Relaxed structures from a DFT study of F on O's site in amorphous InGaZnO4 (cooled at 270 K/ps)

They can include metastable forms and reference structures, such as a clean host or a free molecule. Learned potentials proposed many of the starting structures, and made any amorphous part.

A periodic cell (1 F, 24 Ga, 24 In, 95 O and 24 Zn atoms, charge +1), relaxed in r2SCAN:
168
Lattice="13.0541 0 0 0 13.0541 0 0 0 13.0541" pbc="T T T"
O 11.217 4.287 0.213
O 9.735 2.024 0.3
O 4.345 11.828 0.299
In 4.706 6.827 0.449
O 9.975 11.786 0.474
O 7.199 10.276 0.642
O 9.664 8.195 0.748
Zn 3.764 3.439 1.04
Zn 6.743 4.594 1.008
O 0.021 2.416 1.117
O 0.301 12.194 1.088
In 2.528 12.68 1.057
O 4.749 9.199 1.246
O 2.194 10.017 1.177
Ga 11.231 2.705 1.262
Zn 9.432 0.353 1.364
O 8.79 4.876 1.368
In 9.123 10.119 1.365
Ga 0.434 10.202 1.614
Zn 6.643 1.671 1.718
O 6.297 6.332 1.714
O 3.079 1.606 1.791
Zn 12.383 6.99 1.805
Zn 9.418 6.667 1.943
In 5.598 11.057 1.93
O 5.678 3.309 2.026
O 0.46 5.233 2.011
O 3.105 7.003 1.994
Ga 3.182 8.845 2.213
O 5.771 0.092 2.507
O 12.982 8.642 2.485
O 11.052 0.626 2.567
O 8.29 1.203 2.688
In 1.452 2.516 2.714
Ga 12.584 12.775 2.709
O 2.889 4.175 2.755
Ga 2.053 5.814 2.863
O 3.19 12.069 2.926
O 10.979 3.299 3.011
Zn 9.144 4.218 3.131
O 11.046 6.38 3.1
O 10.039 10.002 3.19
Zn 4.116 0.677 3.436
O 0.064 11.097 3.382
Ga 6.657 6.438 3.481
Zn 4.684 3.826 3.64
O 6.913 10.911 3.61
O 8.457 6.122 3.719
O 0.71 0.684 3.8
In 12.388 4.779 3.821
O 3.415 9.047 3.963
In 11.951 9.339 4.138
In 9.947 1.553 4.163
O 6.298 8.074 4.201
Zn 1.778 12.027 4.168
In 7.076 13.045 4.195
O 5.238 5.574 4.361
O 1.054 6.278 4.365
O 0.766 3.275 4.617
O 4.01 2.248 4.652
Ga 9.447 10.864 4.692
O 9.088 12.654 4.7
O 9.042 3.346 4.817
Ga 6.709 9.678 4.971
In 10.002 6.479 5.136
In 4.468 7.546 5.118
O 5.128 12.8 5.303
Zn 13 1.658 5.432
Zn 2.375 9.715 5.417
O 6.898 1.797 5.489
O 11.448 5.049 5.635
O 10.92 8.264 5.594
O 0.483 9.087 5.639
O 11.123 10.918 5.589
O 8.323 9.936 5.821
Ga 1.227 7.334 5.858
O 2.407 11.553 5.932
O 11.191 1.439 5.974
In 2.543 3.082 6.036
O 5.263 9.712 6.113
Ga 5.256 1.372 6.204
Ga 7.885 3.187 6.207
O 3.194 5.048 6.288
O 2.872 8.031 6.348
Zn 5.055 4.924 6.387
Zn 4.439 11.471 6.521
Zn 10.692 12.549 6.515
O 6.823 4.521 6.782
O 1.318 1.358 6.884
O 8.994 6.911 6.901
Zn 9.519 8.777 6.894
Zn 12.338 10.088 6.908
O 5.4 6.871 7.022
Zn 1.16 12.477 7.106
O 9.226 0.38 7.348
O 4.243 2.499 7.267
In 12.501 4.756 7.326
O 0.751 6.487 7.418
O 12.305 12.143 7.677
Ga 10.35 1.855 7.796
O 8.958 3.126 7.797
O 1.291 3.796 7.823
In 7.293 6.361 7.822
O 5.909 0.482 7.895
Zn 2.469 5.478 8.035
In 4.992 8.676 8
Zn 7.688 12.919 8.201
O 11.739 3.069 8.378
O 4.393 10.713 8.454
O 12.646 9.235 8.613
Ga 1.231 2.154 8.65
O 9.725 9.687 8.653
O 6.951 8.363 8.771
O 1.807 11.842 8.755
Zn 12.792 7.343 8.885
In 4.76 1.668 9.125
O 11.85 5.724 9.139
O 3.248 8.214 9.095
In 2.287 9.96 9.256
O 7.264 11.346 9.329
Ga 8.05 9.661 9.448
Ga 12.099 12.861 9.4
O 10.626 0.913 9.466
Ga 8.477 3.672 9.498
O 7.503 5.206 9.559
Ga 11.241 9.803 9.687
O 0.463 0.931 9.834
O 2.762 2.029 9.78
Ga 5.474 11.34 9.816
O 2.992 5.413 9.857
Ga 11.652 4.116 9.977
O 8.016 2.051 10.377
In 2.417 12.849 10.444
O 11.713 11.388 10.482
O 4.665 12.911 10.456
O 5.255 2.961 10.64
Zn 3.106 7.099 10.643
O 9.985 3.746 10.725
F 0.845 8.039 10.656
O 11.162 8.501 11.039
O 12.99 3.674 11.11
O 2.383 10.798 11.143
In 3.453 3.922 11.179
In 10.019 1.617 11.318
Zn 7.275 6.037 11.296
O 8.394 9.189 11.253
O 5.467 10.143 11.255
Ga 6.765 2.639 11.629
O 9.221 6.22 11.77
O 11.842 0.765 12.027
Ga 9.625 7.951 11.961
In 0.583 1.896 12.09
O 6.295 7.43 12.144
Ga 12.711 8.348 12.078
Ga 6.756 9.209 12.225
Zn 5.23 0.06 12.324
O 2.1 0.531 12.307
O 7.543 4.182 12.273
O 3.325 7.851 12.296
In 3.647 9.913 12.494
In 11.843 11.834 12.572
O 2.038 3.572 12.692
Ga 9.478 4.595 12.659
O 6.479 1.32 12.844
O 4.543 4.783 12.848
In 0.228 4.752 12.964
O 12.76 6.801 12.96
O 12.594 9.901 13.012

A periodic cell (1 F, 24 Ga, 24 In, 95 O and 24 Zn atoms, charge +1), relaxed in HSE06:
168
Lattice="13.0541 0 0 0 13.0541 0 0 0 13.0541" pbc="T T T"
O 11.206 4.33 0.222
O 9.779 2.019 0.328
O 4.338 11.849 0.312
In 4.702 6.824 0.423
O 9.997 11.775 0.514
O 7.203 10.29 0.669
O 9.661 8.215 0.767
Zn 3.764 3.442 1.028
Zn 6.761 4.618 1.037
O 0.006 2.407 1.119
O 0.289 12.192 1.089
In 2.522 12.698 1.065
O 4.755 9.227 1.238
O 2.205 10.016 1.171
Ga 11.237 2.766 1.275
Zn 9.474 0.362 1.404
O 8.798 4.89 1.387
In 9.118 10.129 1.387
Ga 0.445 10.21 1.578
Zn 6.651 1.687 1.738
O 6.277 6.35 1.72
O 3.062 1.616 1.774
Zn 12.376 6.973 1.769
O 3.093 7.01 1.949
In 5.585 11.081 1.926
O 5.682 3.33 2.026
O 0.441 5.237 1.966
Zn 9.418 6.68 1.969
Ga 3.197 8.843 2.196
O 12.927 8.655 2.405
O 5.763 0.109 2.518
O 11.051 0.599 2.64
O 8.293 1.208 2.701
In 1.444 2.505 2.704
O 2.875 4.169 2.71
Ga 12.588 12.761 2.718
Ga 2.05 5.8 2.792
O 3.18 12.097 2.926
O 10.989 3.321 3.023
O 11.056 6.412 3.125
Zn 9.162 4.221 3.159
O 10 10.01 3.223
Zn 4.109 0.707 3.429
O 0.066 11.073 3.361
Ga 6.657 6.45 3.482
Zn 4.662 3.843 3.626
O 6.856 10.931 3.603
O 8.459 6.129 3.741
O 0.72 0.667 3.791
In 12.406 4.78 3.816
O 3.409 9.052 3.943
In 11.916 9.34 4.045
In 9.935 1.521 4.202
O 6.317 8.087 4.194
Zn 1.779 12.021 4.175
In 7.061 13.046 4.191
O 1.074 6.195 4.314
O 5.223 5.605 4.354
O 3.996 2.267 4.63
O 0.764 3.256 4.589
O 9.045 12.648 4.696
O 9.046 3.321 4.834
Ga 9.474 10.888 4.751
Ga 6.697 9.701 4.947
In 10.026 6.503 5.139
In 4.49 7.603 5.114
O 5.132 12.786 5.347
Zn 13.01 1.645 5.428
Zn 2.272 9.632 5.376
O 6.889 1.786 5.482
O 0.434 8.908 5.51
O 11.487 5.109 5.629
O 10.856 8.343 5.609
O 11.158 10.921 5.602
Ga 1.249 7.208 5.818
O 8.288 9.966 5.821
O 2.344 11.461 5.934
O 11.199 1.433 5.967
In 2.555 3.027 6.027
O 5.247 9.678 6.092
Ga 7.87 3.173 6.206
Ga 5.299 1.324 6.269
O 3.186 4.976 6.317
Zn 5.049 4.966 6.349
O 2.853 7.964 6.295
Zn 4.367 11.42 6.465
Zn 10.823 12.524 6.599
O 6.803 4.504 6.774
Zn 12.107 9.607 6.762
O 1.343 1.329 6.86
O 8.978 6.878 6.879
Zn 9.35 8.758 6.93
O 5.436 6.885 7.013
Zn 1.11 12.421 7.142
O 4.211 2.402 7.277
In 12.481 4.725 7.335
O 9.291 0.326 7.357
O 0.744 6.437 7.404
Ga 10.331 1.839 7.796
O 8.905 3.076 7.811
O 1.255 3.746 7.827
In 7.297 6.312 7.815
O 12.337 12.271 7.796
O 6.007 0.553 7.956
Zn 2.437 5.401 8.046
In 5.088 8.681 8.002
Zn 7.756 12.918 8.245
O 11.666 3.084 8.366
O 12.541 9.168 8.549
O 4.529 10.716 8.451
Ga 1.289 2.098 8.627
O 9.7 9.693 8.657
O 2.053 11.95 8.709
O 7.019 8.363 8.756
Zn 12.811 7.306 8.894
In 4.788 1.681 9.149
O 11.844 5.701 9.134
O 3.32 8.276 9.061
In 2.507 10.079 9.229
O 7.314 11.367 9.393
O 10.581 0.966 9.514
Ga 8.467 3.656 9.509
Ga 8.063 9.673 9.499
Ga 12.065 12.939 9.495
O 7.509 5.201 9.558
Ga 11.236 9.825 9.66
O 2.792 2.03 9.786
O 0.49 0.957 9.865
O 2.975 5.433 9.865
Ga 5.529 11.38 9.852
Ga 11.62 4.103 9.97
O 8.003 2.071 10.426
O 11.687 11.394 10.487
In 2.443 12.902 10.473
O 4.701 12.935 10.479
O 5.246 2.994 10.649
Zn 3.109 7.148 10.594
F 0.834 8.027 10.622
O 9.961 3.766 10.743
O 11.151 8.536 11.041
O 12.926 3.658 11.13
O 2.436 10.838 11.127
In 3.439 3.945 11.173
Zn 7.288 6.055 11.292
O 8.386 9.198 11.29
O 5.484 10.169 11.278
In 10.003 1.649 11.356
Ga 6.746 2.678 11.652
O 9.22 6.255 11.782
O 11.839 0.733 11.974
Ga 9.636 7.979 11.98
Ga 12.714 8.359 12.045
In 0.558 1.899 12.094
O 6.299 7.443 12.152
Zn 5.245 0.076 12.349
O 2.069 0.537 12.327
O 7.54 4.213 12.293
O 3.361 7.879 12.261
Ga 6.75 9.22 12.261
In 3.653 9.931 12.5
In 11.829 11.825 12.569
O 2.006 3.585 12.651
Ga 9.472 4.638 12.666
O 4.509 4.798 12.835
O 6.467 1.361 12.862
In 0.216 4.771 12.923
O 12.758 6.809 12.918
O 12.644 9.92 12.96

A periodic cell (1 F, 24 Ga, 24 In, 95 O and 24 Zn atoms, charge -1), relaxed in r2SCAN:
168
Lattice="13.0541 0 0 0 13.0541 0 0 0 13.0541" pbc="T T T"
O 12.399 9.945 0.075
O 11.32 4.414 0.15
O 9.845 2.159 0.301
O 4.418 11.853 0.287
In 4.703 6.839 0.403
O 9.952 11.899 0.443
O 7.233 10.29 0.65
O 9.656 8.219 0.766
In 2.546 12.675 0.937
Zn 3.759 3.453 0.958
Zn 6.756 4.621 0.989
O 0.367 12.265 1.048
O 0.101 2.339 1.2
Ga 11.378 2.86 1.22
O 4.754 9.224 1.238
O 2.196 10.039 1.159
In 9.19 10.179 1.313
Zn 9.507 0.476 1.365
O 8.829 4.9 1.355
O 3.124 1.641 1.641
Ga 0.432 10.215 1.587
Zn 6.662 1.745 1.73
O 6.292 6.35 1.696
Zn 12.327 7.091 1.664
O 0.404 5.362 1.848
O 3.123 7.059 1.935
In 5.61 11.094 1.904
Zn 9.419 6.694 1.952
O 5.696 3.369 2.053
Ga 3.176 8.889 2.209
O 5.806 0.152 2.511
O 0.024 8.626 2.484
O 11.084 0.596 2.617
O 2.859 4.268 2.588
O 8.333 1.301 2.676
Ga 1.992 5.882 2.7
Ga 12.666 12.832 2.675
In 1.609 2.5 2.816
O 3.224 12.119 2.859
O 11.003 3.364 2.965
Zn 9.147 4.209 3.109
O 11.063 6.503 3.094
O 10.045 10.005 3.176
Zn 4.125 0.746 3.328
O 0.08 11.111 3.329
Ga 6.654 6.448 3.461
Zn 4.575 3.916 3.59
O 6.884 10.941 3.588
In 12.426 4.836 3.728
O 8.455 6.115 3.71
O 0.791 0.666 3.817
O 3.358 9.061 3.97
In 11.957 9.326 4.052
Zn 1.847 12.006 4.143
In 7.116 0.014 4.158
In 9.998 1.573 4.159
O 6.334 8.096 4.164
O 1.092 6.221 4.297
O 3.641 2.321 4.353
O 5.226 5.616 4.358
O 0.717 3.283 4.627
O 9.106 12.666 4.637
Ga 9.492 10.89 4.69
O 9.094 3.378 4.82
Ga 6.694 9.711 4.947
In 10 6.504 5.126
In 4.503 7.635 5.129
Zn 0.003 1.604 5.439
O 6.938 1.85 5.444
O 5.26 12.775 5.384
Zn 2.307 9.671 5.477
O 11.467 5.097 5.552
O 10.888 8.321 5.629
O 0.462 8.943 5.556
O 11.167 10.89 5.575
Ga 1.259 7.225 5.82
O 8.305 9.995 5.788
O 11.226 1.421 5.935
O 2.412 11.522 5.925
O 5.215 9.638 6.048
In 2.575 2.952 6.056
Ga 7.91 3.248 6.191
O 3.214 4.916 6.282
Ga 5.554 1.194 6.431
Zn 5.063 4.978 6.358
O 2.865 7.974 6.358
Zn 4.421 11.418 6.475
Zn 10.832 12.516 6.529
O 6.824 4.558 6.789
O 8.875 6.939 6.824
Zn 12.123 9.618 6.798
O 1.34 1.242 6.905
Zn 9.372 8.786 6.896
O 5.319 6.918 7.082
O 4.28 2.265 7.182
In 12.515 4.666 7.213
O 9.296 0.324 7.301
Zn 1.192 12.298 7.259
O 0.767 6.388 7.38
O 12.322 12.182 7.737
Ga 10.362 1.811 7.763
O 8.974 3.104 7.783
O 1.293 3.736 7.806
In 7.211 6.427 7.861
Zn 2.473 5.395 8.018
O 6.225 0.656 8.097
In 4.785 8.745 8.075
O 11.786 2.961 8.308
O 4.668 10.854 8.34
Zn 7.932 12.896 8.438
Ga 1.209 2.096 8.63
O 12.529 9.058 8.577
O 9.665 9.697 8.629
O 6.871 8.423 8.777
O 11.662 5.626 8.926
O 1.793 11.561 8.902
Zn 12.832 7.147 8.977
In 4.764 1.668 9.156
O 3.085 8.529 9.264
Ga 12.081 12.871 9.431
O 10.575 0.895 9.485
Ga 8.491 3.679 9.48
Ga 8.024 9.649 9.497
O 7.384 11.399 9.525
O 7.536 5.228 9.556
O 2.773 2.053 9.719
O 3.424 5.424 9.658
Ga 11.192 9.778 9.661
O 0.488 0.889 9.833
Ga 5.538 11.372 9.83
Ga 11.641 4.074 9.866
In 1.507 9.758 9.929
O 8.049 2.062 10.39
In 2.419 12.825 10.416
F 0.942 6.486 10.469
Zn 3.026 7.079 10.514
O 11.694 11.366 10.472
O 4.684 12.93 10.455
O 5.278 2.956 10.658
O 10.001 3.755 10.69
O 12.952 3.662 11.032
O 11.188 8.518 11.013
In 3.497 3.993 11.11
In 10.067 1.657 11.335
Zn 7.328 6.063 11.301
O 8.432 9.155 11.275
O 5.51 10.144 11.253
O 2.318 10.998 11.47
Ga 6.797 2.662 11.631
O 9.262 6.234 11.783
Ga 12.955 8.609 11.852
O 11.899 0.798 12.002
Ga 9.734 7.954 11.986
O 2.22 0.698 12.239
In 0.635 1.996 12.159
O 6.327 7.438 12.152
O 3.346 7.83 12.208
Ga 6.8 9.213 12.241
Zn 5.23 0.132 12.315
O 7.581 4.201 12.271
In 3.702 9.891 12.466
O 2.001 3.767 12.568
In 0.271 5.075 12.643
In 11.853 11.877 12.573
Ga 9.533 4.606 12.656
O 4.591 4.781 12.817
O 12.746 7.059 12.84
O 6.514 1.357 12.861

A periodic cell (1 F, 24 Ga, 24 In, 95 O and 24 Zn atoms, charge -1), relaxed in HSE06:
168
Lattice="13.0541 0 0 0 13.0541 0 0 0 13.0541" pbc="T T T"
O 12.431 9.955 0.045
O 11.294 4.44 0.158
O 9.857 2.153 0.298
O 4.421 11.864 0.314
In 4.722 6.877 0.424
O 9.97 11.882 0.457
O 7.247 10.291 0.669
O 9.662 8.228 0.766
In 2.534 12.681 0.929
Zn 3.781 3.457 0.982
Zn 6.747 4.644 1.002
O 0.356 12.259 1.048
O 0.094 2.38 1.161
Ga 11.369 2.884 1.212
O 2.194 10.028 1.163
O 4.756 9.239 1.252
In 9.2 10.178 1.317
Zn 9.533 0.476 1.368
O 8.814 4.909 1.358
O 3.099 1.65 1.628
Ga 0.431 10.219 1.577
Zn 6.67 1.74 1.741
O 6.283 6.365 1.727
Zn 12.335 7.085 1.654
O 0.405 5.356 1.837
O 3.113 7.068 1.925
In 5.621 11.1 1.904
Zn 9.413 6.7 1.961
O 5.694 3.369 2.056
Ga 3.178 8.893 2.215
O 5.804 0.152 2.528
O 13.027 8.645 2.467
O 11.085 0.59 2.64
O 2.853 4.265 2.582
O 8.334 1.282 2.678
Ga 1.994 5.877 2.681
Ga 12.661 12.821 2.672
In 1.586 2.507 2.789
O 3.194 12.145 2.846
O 11.009 3.366 2.959
Zn 9.174 4.222 3.115
O 11.059 6.476 3.084
O 10.027 10.021 3.181
Zn 4.108 0.77 3.283
O 0.076 11.11 3.326
Ga 6.654 6.454 3.487
Zn 4.569 3.923 3.595
O 6.85 10.942 3.597
In 12.425 4.833 3.724
O 8.455 6.119 3.725
O 0.784 0.673 3.79
O 3.368 9.062 3.97
In 11.94 9.348 4.039
Zn 1.841 12.021 4.148
In 7.101 0.008 4.17
In 9.977 1.556 4.162
O 6.335 8.095 4.194
O 1.088 6.203 4.268
O 3.647 2.322 4.351
O 5.219 5.627 4.37
O 0.714 3.282 4.589
O 9.081 12.66 4.639
Ga 9.482 10.892 4.702
O 9.093 3.363 4.817
Ga 6.678 9.72 4.954
In 10.009 6.5 5.127
In 4.506 7.651 5.145
Zn 13.049 1.616 5.409
O 6.941 1.848 5.448
O 5.301 12.755 5.435
O 0.441 8.901 5.529
Zn 2.282 9.635 5.47
O 11.483 5.112 5.551
O 10.854 8.33 5.593
O 11.158 10.883 5.578
Ga 1.247 7.187 5.797
O 8.289 9.998 5.787
O 11.219 1.42 5.918
O 2.396 11.488 5.921
In 2.599 2.915 6.058
O 5.206 9.629 6.063
Ga 7.908 3.25 6.185
O 3.217 4.865 6.311
O 2.845 7.93 6.325
Zn 5.063 5 6.366
Ga 5.583 1.183 6.457
Zn 4.404 11.406 6.483
Zn 10.86 12.52 6.526
O 6.832 4.569 6.774
O 8.881 6.927 6.82
Zn 12.1 9.555 6.771
O 1.347 1.224 6.857
Zn 9.343 8.781 6.891
O 5.332 6.933 7.094
O 4.299 2.246 7.188
In 12.502 4.643 7.217
O 9.315 0.305 7.308
Zn 1.19 12.276 7.268
O 0.757 6.35 7.353
Ga 10.341 1.806 7.764
O 8.945 3.088 7.788
O 1.27 3.69 7.812
O 12.327 12.218 7.752
In 7.221 6.42 7.85
Zn 2.448 5.348 8.029
O 6.261 0.692 8.126
In 4.832 8.759 8.094
O 11.738 2.971 8.301
O 4.71 10.857 8.352
Zn 7.948 12.889 8.448
Ga 1.226 2.03 8.591
O 12.504 9.043 8.554
O 9.67 9.677 8.633
O 6.893 8.416 8.787
O 11.668 5.613 8.919
Zn 12.827 7.142 8.939
O 1.796 11.566 8.919
In 4.784 1.667 9.167
O 3.118 8.56 9.245
Ga 12.054 12.887 9.444
O 10.543 0.904 9.5
Ga 8.485 3.682 9.481
O 7.531 5.232 9.547
Ga 8.04 9.647 9.507
O 7.401 11.389 9.536
O 2.781 1.875 9.64
O 3.42 5.432 9.667
Ga 11.202 9.773 9.656
O 0.448 0.912 9.832
Ga 5.559 11.374 9.849
Ga 11.631 4.071 9.864
In 1.543 9.773 9.947
O 8.036 2.09 10.412
F 0.966 6.542 10.415
In 2.44 12.835 10.409
Zn 3.027 7.119 10.492
O 11.672 11.368 10.466
O 4.724 12.93 10.47
O 5.241 2.957 10.686
O 9.991 3.763 10.688
O 11.198 8.521 11.017
O 12.91 3.668 11.065
In 3.55 4.093 11.17
In 10.065 1.677 11.338
Zn 7.336 6.079 11.293
O 8.442 9.161 11.283
O 5.532 10.159 11.28
O 2.384 11.008 11.457
Ga 6.784 2.68 11.642
O 9.263 6.251 11.781
Ga 12.972 8.605 11.837
O 11.883 0.786 11.993
Ga 9.745 7.965 11.988
In 0.617 1.988 12.129
O 2.169 0.675 12.236
O 6.351 7.451 12.18
O 3.394 7.845 12.197
Zn 5.253 0.119 12.324
O 7.568 4.22 12.275
Ga 6.818 9.223 12.254
O 2.008 3.777 12.526
In 3.722 9.898 12.481
In 11.847 11.871 12.561
Ga 9.515 4.632 12.66
In 0.259 5.052 12.669
O 12.791 7.05 12.825
O 6.507 1.377 12.868
O 4.607 4.82 12.86

A periodic cell (24 Ga, 24 In, 96 O and 24 Zn atoms), relaxed in r2SCAN:
168
Lattice="13.0541 0 0 0 13.0541 0 0 0 13.0541" pbc="T T T"
O 11.223 4.243 0.22
O 9.769 2 0.306
O 4.342 11.819 0.27
In 4.689 6.827 0.418
O 9.996 11.785 0.456
O 7.2 10.295 0.629
O 9.647 8.187 0.767
Zn 3.736 3.437 0.969
Zn 6.709 4.584 0.979
In 2.519 12.648 1.024
O 0.313 12.195 1.064
O 0.081 2.406 1.167
O 4.75 9.22 1.233
O 2.192 10.048 1.18
Ga 11.285 2.662 1.279
In 9.124 10.125 1.344
Zn 9.446 0.341 1.36
O 8.769 4.871 1.364
Ga 0.422 10.168 1.59
O 3.091 1.595 1.671
Zn 6.634 1.695 1.709
O 6.27 6.32 1.694
Zn 12.295 7.004 1.76
In 5.589 11.074 1.905
O 5.659 3.319 2.037
O 0.402 5.296 1.995
Zn 9.37 6.665 1.95
O 3.088 7.04 1.972
Ga 3.187 8.873 2.202
O 5.769 0.113 2.508
O 12.969 8.616 2.479
O 11.072 0.635 2.551
O 2.853 4.257 2.623
O 8.294 1.21 2.669
Ga 12.61 12.782 2.687
In 1.593 2.489 2.818
Ga 2 5.873 2.819
O 3.221 12.085 2.909
O 10.966 3.292 3.006
Zn 9.144 4.221 3.119
O 11.005 6.369 3.101
O 10.035 10.023 3.172
O 0.061 11.086 3.348
Zn 4.116 0.711 3.397
Ga 6.624 6.431 3.459
Zn 4.577 3.879 3.593
O 6.916 10.925 3.581
O 8.42 6.11 3.719
O 0.731 0.655 3.808
In 12.383 4.769 3.809
O 3.366 9.065 3.96
O 6.301 8.087 4.141
In 11.94 9.337 4.119
Zn 1.796 11.999 4.137
In 7.096 0.001 4.167
In 9.96 1.571 4.152
O 3.628 2.308 4.381
O 5.202 5.594 4.356
O 1.043 6.262 4.372
O 0.723 3.276 4.623
Ga 9.446 10.876 4.68
O 9.102 12.67 4.684
O 9.052 3.364 4.815
Ga 6.706 9.684 4.935
In 9.978 6.479 5.128
In 4.481 7.626 5.13
Zn 13.015 1.638 5.429
O 5.24 12.786 5.376
O 6.922 1.831 5.481
Zn 2.343 9.696 5.453
O 11.433 5.06 5.627
O 10.876 8.281 5.565
O 0.454 9.072 5.634
O 11.123 10.928 5.568
O 8.308 9.955 5.8
Ga 1.196 7.317 5.865
O 2.425 11.55 5.899
O 11.198 1.446 5.956
O 5.224 9.644 6.033
In 2.555 2.987 6.066
Ga 7.905 3.229 6.212
O 3.232 4.937 6.328
Zn 5.083 4.989 6.349
O 2.845 7.994 6.346
Ga 5.524 1.188 6.456
Zn 4.425 11.42 6.474
Zn 10.721 12.561 6.493
O 6.829 4.547 6.802
O 1.287 1.317 6.913
O 8.958 6.922 6.886
Zn 9.486 8.783 6.881
Zn 12.318 10.088 6.89
O 5.378 6.918 7.052
O 4.216 2.227 7.202
Zn 1.223 12.435 7.161
O 9.26 0.39 7.344
In 12.489 4.754 7.311
O 0.74 6.477 7.436
O 12.321 12.122 7.665
Ga 10.375 1.857 7.788
O 8.99 3.143 7.797
O 1.268 3.779 7.795
In 7.266 6.408 7.852
Zn 2.462 5.442 8.017
In 4.937 8.754 8.046
O 6.16 0.639 8.135
O 4.681 10.848 8.334
O 11.783 3.021 8.383
Zn 7.901 12.968 8.489
O 12.652 9.234 8.592
O 9.72 9.693 8.638
Ga 1.18 2.159 8.665
O 1.889 11.642 8.733
O 6.947 8.419 8.77
O 11.814 5.686 9.12
Zn 12.917 7.246 9.065
In 4.681 1.659 9.177
O 3.252 8.43 9.176
Ga 12.092 12.832 9.385
O 10.619 0.884 9.477
Ga 8.49 3.673 9.502
In 1.708 9.74 9.486
Ga 8.066 9.674 9.486
O 7.389 11.411 9.534
O 7.527 5.217 9.567
Ga 11.228 9.76 9.678
O 0.506 0.836 9.796
O 2.718 2.148 9.788
O 2.949 5.471 9.839
Ga 5.539 11.384 9.823
Ga 11.665 4.091 9.977
O 8.045 2.034 10.376
In 2.37 12.712 10.42
O 11.745 11.348 10.462
O 4.603 12.905 10.456
O 5.257 2.99 10.624
Zn 2.871 7.188 10.612
O 0.887 8.013 10.575
O 9.998 3.732 10.723
O 11.157 8.491 11.034
O 12.987 3.629 11.114
In 3.441 3.975 11.131
O 5.466 10.155 11.243
In 10.072 1.618 11.336
Zn 7.292 6.037 11.312
O 8.409 9.165 11.275
O 2.189 10.765 11.262
Ga 6.766 2.635 11.602
O 9.237 6.204 11.793
O 11.901 0.748 12.019
Ga 9.656 7.934 11.98
Ga 12.802 8.322 11.99
In 0.648 1.895 12.144
O 6.311 7.434 12.15
Ga 6.753 9.216 12.219
Zn 5.147 0.121 12.324
O 2.169 0.528 12.251
O 7.558 4.164 12.264
O 3.326 7.851 12.291
In 3.636 9.903 12.447
In 11.871 11.805 12.552
O 2.038 3.618 12.663
Ga 9.489 4.577 12.677
O 6.441 1.34 12.835
O 4.568 4.781 12.812
O 12.664 6.788 12.925
In 0.218 4.764 12.964
O 12.571 9.855 13.006
